Relaxed surfaces of Ag8GaAl2 (C2/m)

Miller indices refer to the conventional cell with roughly a = 14.7 Å, b = 4.1 Å, c = 6.5 Å, beta = 105.2°. A slab's termination, or an adsorbate's site, needn't be the most stable one. Unless it was free, the lattice is the bulk crystal's, which may come from another functional.

A (010) slab (40 Ag, 10 Al and 5 Ga atoms), relaxed in r2SCAN:
55
Lattice="6.4111 0 0 2.3868 13.8427 0 0 0 22.6827" pbc="T T F"
Ag 2.463 1.382 7.229
Ag 5.256 2.455 7.194
Ag 3.651 4.897 7.239
Ag 5.147 8.946 7.239
Ag 3.542 11.387 7.194
Ag 6.335 12.46 7.229
Ga 0 0 7.259
Al 1.167 3.833 7.273
Ag 6.319 6.264 7.262
Ag 2.478 7.579 7.262
Al 7.631 10.01 7.273
Ga 4.399 6.921 9.149
Ag 4.493 0.631 9.223
Al 3.217 3.062 9.244
Al 5.581 10.781 9.244
Ag 4.305 13.212 9.223
Ag 5.619 4.408 9.276
Ag 1.842 5.586 9.316
Ag 6.956 8.257 9.316
Ag 3.179 9.435 9.276
Ag 0.702 1.979 9.402
Ag 8.096 11.864 9.402
Ga 0 0 11.341
Ag 2.588 1.303 11.341
Ag 5.109 2.491 11.341
Al 1.144 3.873 11.341
Ag 3.691 4.921 11.341
Ag 6.252 6.313 11.341
Ag 2.546 7.53 11.341
Ag 5.107 8.921 11.341
Al 7.654 9.97 11.341
Ag 3.689 11.351 11.341
Ag 6.21 12.54 11.341
Ag 0.702 1.979 13.281
Ag 8.096 11.864 13.281
Al 3.217 3.062 13.439
Ag 5.619 4.408 13.406
Ag 1.842 5.586 13.367
Ag 6.956 8.257 13.367
Ag 3.179 9.435 13.406
Al 5.581 10.781 13.439
Ag 4.493 0.631 13.46
Ga 4.399 6.921 13.533
Ag 4.305 13.212 13.46
Ga 0 0 15.423
Al 1.167 3.833 15.41
Ag 3.651 4.897 15.443
Ag 6.319 6.264 15.421
Ag 2.478 7.579 15.421
Ag 5.147 8.946 15.443
Al 7.631 10.01 15.41
Ag 2.463 1.382 15.454
Ag 5.256 2.455 15.488
Ag 3.542 11.387 15.488
Ag 6.335 12.46 15.454

A (010) slab with H2O added as an adsorbate (40 Ag, 10 Al, 5 Ga, 2 H and 1 O atoms), relaxed in r2SCAN with the first 33 atoms held:
58
Lattice="6.4111 0 0 2.3868 13.8427 0 0 0 22.6827" pbc="T T F"
Ag 5.256 2.455 5.944
Ag 3.542 11.387 5.944
Ga 0 0 6.009
Ag 2.463 1.382 5.979
Al 1.167 3.833 6.023
Ag 3.651 4.897 5.989
Ag 6.319 6.264 6.012
Ag 2.478 7.579 6.012
Ag 5.147 8.946 5.989
Al 7.631 10.01 6.023
Ag 6.335 12.46 5.979
Ga 4.399 6.921 7.899
Ag 4.493 0.631 7.973
Al 3.217 3.062 7.994
Ag 5.619 4.408 8.026
Ag 3.179 9.435 8.026
Al 5.581 10.781 7.994
Ag 4.305 13.212 7.973
Ag 1.842 5.586 8.066
Ag 6.956 8.257 8.066
Ag 0.702 1.979 8.152
Ag 8.096 11.864 8.152
Ga 0 0 10.091
Ag 2.588 1.303 10.091
Ag 5.109 2.491 10.091
Al 1.144 3.873 10.091
Ag 3.691 4.921 10.091
Ag 6.252 6.313 10.091
Ag 2.546 7.53 10.091
Ag 5.107 8.921 10.091
Al 7.654 9.97 10.091
Ag 3.689 11.351 10.091
Ag 6.21 12.54 10.091
Ag 0.702 1.986 12.017
Ag 8.092 11.851 12.037
Ag 1.87 5.568 12.135
Ag 6.962 8.271 12.101
Ag 3.183 9.434 12.146
Ag 4.493 0.618 12.196
Al 3.228 3.066 12.248
Ag 5.598 4.416 12.174
Al 5.571 10.786 12.226
Ag 4.286 13.208 12.212
Ga 4.394 6.905 12.299
Al 1.117 3.795 14.143
Ag 6.366 6.285 14.14
Ag 2.436 1.36 14.207
Ag 5.246 2.407 14.23
Ag 2.486 7.607 14.163
Ag 5.151 8.92 14.189
Al 7.61 10.033 14.168
Ag 3.553 11.359 14.241
Ag 6.339 12.486 14.214
Ga 2.388 13.813 14.237
Ag 3.607 4.834 14.278
H 5.115 4.853 16.702
O 4.256 5.292 16.651
H 4.467 6.235 16.654

A (010) slab with H2O added as an adsorbate (40 Ag, 10 Al, 5 Ga, 2 H and 1 O atoms), relaxed in r2SCAN with the first 33 atoms held:
58
Lattice="6.4111 0 0 2.3868 13.8427 0 0 0 22.6827" pbc="T T F"
Ag 5.256 2.455 5.944
Ag 3.542 11.387 5.944
Ga 0 0 6.009
Ag 2.463 1.382 5.979
Al 1.167 3.833 6.023
Ag 3.651 4.897 5.989
Ag 6.319 6.264 6.012
Ag 2.478 7.579 6.012
Ag 5.147 8.946 5.989
Al 7.631 10.01 6.023
Ag 6.335 12.46 5.979
Ga 4.399 6.921 7.899
Ag 4.493 0.631 7.973
Al 3.217 3.062 7.994
Ag 5.619 4.408 8.026
Ag 3.179 9.435 8.026
Al 5.581 10.781 7.994
Ag 4.305 13.212 7.973
Ag 1.842 5.586 8.066
Ag 6.956 8.257 8.066
Ag 0.702 1.979 8.152
Ag 8.096 11.864 8.152
Ga 0 0 10.091
Ag 2.588 1.303 10.091
Ag 5.109 2.491 10.091
Al 1.144 3.873 10.091
Ag 3.691 4.921 10.091
Ag 6.252 6.313 10.091
Ag 2.546 7.53 10.091
Ag 5.107 8.921 10.091
Al 7.654 9.97 10.091
Ag 3.689 11.351 10.091
Ag 6.21 12.54 10.091
Ag 0.702 1.976 12.048
Ag 8.094 11.853 12.041
Ag 5.65 4.405 12.145
Ag 1.85 5.575 12.138
Ag 6.971 8.29 12.104
Ag 4.51 0.607 12.181
Ga 4.408 6.969 12.234
Ag 3.181 9.447 12.161
Al 5.573 10.798 12.228
Ag 4.281 13.2 12.192
Al 3.226 3.054 12.251
Ag 3.738 4.986 14.126
Ag 6.334 6.322 14.124
Ag 2.46 1.307 14.186
Ag 5.194 2.452 14.205
Al 1.155 3.813 14.184
Ag 2.491 7.596 14.186
Ag 5.147 8.959 14.198
Al 7.628 10.03 14.168
Ag 6.357 12.488 14.221
Ga 0.007 0.032 14.29
Ag 3.543 11.402 14.251
O 1.398 3.961 16.222
H 1.84 4.805 16.423
H 1.993 3.251 16.521

A (010) slab with NH3 added as an adsorbate (40 Ag, 10 Al, 5 Ga, 3 H and 1 N atoms), relaxed in r2SCAN with the first 33 atoms held:
59
Lattice="6.4111 0 0 2.3868 13.8427 0 0 0 22.6827" pbc="T T F"
Ag 5.256 2.455 5.944
Ag 3.542 11.387 5.944
Ga 0 0 6.009
Ag 2.463 1.382 5.979
Al 1.167 3.833 6.023
Ag 3.651 4.897 5.989
Ag 6.319 6.264 6.012
Ag 2.478 7.579 6.012
Ag 5.147 8.946 5.989
Al 7.631 10.01 6.023
Ag 6.335 12.46 5.979
Ga 4.399 6.921 7.899
Ag 4.493 0.631 7.973
Al 3.217 3.062 7.994
Ag 5.619 4.408 8.026
Ag 3.179 9.435 8.026
Al 5.581 10.781 7.994
Ag 4.305 13.212 7.973
Ag 1.842 5.586 8.066
Ag 6.956 8.257 8.066
Ag 0.702 1.979 8.152
Ag 8.096 11.864 8.152
Ga 0 0 10.091
Ag 2.588 1.303 10.091
Ag 5.109 2.491 10.091
Al 1.144 3.873 10.091
Ag 3.691 4.921 10.091
Ag 6.252 6.313 10.091
Ag 2.546 7.53 10.091
Ag 5.107 8.921 10.091
Al 7.654 9.97 10.091
Ag 3.689 11.351 10.091
Ag 6.21 12.54 10.091
Ag 8.095 11.847 12.044
Ag 0.713 1.985 12.078
Ag 5.657 4.408 12.144
Ag 1.856 5.587 12.142
Ag 6.972 8.302 12.101
Ag 4.526 0.591 12.158
Ga 4.406 6.976 12.222
Ag 3.185 9.452 12.163
Al 5.573 10.802 12.227
Ag 4.272 13.194 12.177
Al 3.227 3.048 12.252
Ag 3.746 4.99 14.125
Ag 6.324 6.344 14.11
Ag 2.498 1.246 14.167
Ag 5.164 2.447 14.183
Al 1.17 3.826 14.163
Ag 2.494 7.603 14.181
Ag 5.147 8.976 14.203
Al 7.633 10.031 14.174
Ag 6.368 12.483 14.223
Ga 6.414 0.056 14.322
Ag 3.539 11.423 14.255
N 1.309 3.792 16.23
H 2.251 3.528 16.516
H 0.66 3.105 16.611
H 1.095 4.702 16.632

A (010) slab with NH3 added as an adsorbate (40 Ag, 10 Al, 5 Ga, 3 H and 1 N atoms), relaxed in r2SCAN with the first 33 atoms held:
59
Lattice="6.4111 0 0 2.3868 13.8427 0 0 0 22.6827" pbc="T T F"
Ag 5.256 2.455 5.944
Ag 3.542 11.387 5.944
Ga 0 0 6.009
Ag 2.463 1.382 5.979
Al 1.167 3.833 6.023
Ag 3.651 4.897 5.989
Ag 6.319 6.264 6.012
Ag 2.478 7.579 6.012
Ag 5.147 8.946 5.989
Al 7.631 10.01 6.023
Ag 6.335 12.46 5.979
Ga 4.399 6.921 7.899
Ag 4.493 0.631 7.973
Al 3.217 3.062 7.994
Ag 5.619 4.408 8.026
Ag 3.179 9.435 8.026
Al 5.581 10.781 7.994
Ag 4.305 13.212 7.973
Ag 1.842 5.586 8.066
Ag 6.956 8.257 8.066
Ag 0.702 1.979 8.152
Ag 8.096 11.864 8.152
Ga 0 0 10.091
Ag 2.588 1.303 10.091
Ag 5.109 2.491 10.091
Al 1.144 3.873 10.091
Ag 3.691 4.921 10.091
Ag 6.252 6.313 10.091
Ag 2.546 7.53 10.091
Ag 5.107 8.921 10.091
Al 7.654 9.97 10.091
Ag 3.689 11.351 10.091
Ag 6.21 12.54 10.091
Ag 0.7 1.984 12.009
Ag 8.09 11.849 12.04
Ag 1.885 5.564 12.148
Ag 6.962 8.272 12.098
Ag 3.184 9.435 12.142
Ag 4.488 0.615 12.189
Ag 5.59 4.417 12.182
Al 5.574 10.786 12.225
Ag 4.282 13.205 12.213
Al 3.227 3.077 12.256
Ga 4.391 6.899 12.3
Al 1.1 3.788 14.129
Ag 6.369 6.289 14.135
Ag 2.431 1.361 14.206
Ag 5.248 2.382 14.226
Ag 2.483 7.617 14.155
Ag 5.151 8.921 14.185
Al 7.607 10.034 14.173
Ag 3.555 11.352 14.244
Ag 6.335 12.49 14.216
Ga 2.391 13.802 14.24
Ag 3.602 4.801 14.325
N 4.006 5.19 16.624
H 4.146 6.176 16.809
H 4.85 4.699 16.897
H 3.245 4.862 17.207
